Relaxed crystal structures

Hf3InN (Cmcm), relaxed in PBEsol:
{"group": "Cmcm", "cell": {"a": 3.302, "b": 11.682, "c": 8.997}, "sites": [["Hf", "4c", 0, 0.0339, 0.25], ["Hf", "8f", 0, 0.378, 0.0365], ["In", "4c", 0, 0.7465, 0.25], ["N", "4a", 0, 0, 0]]}
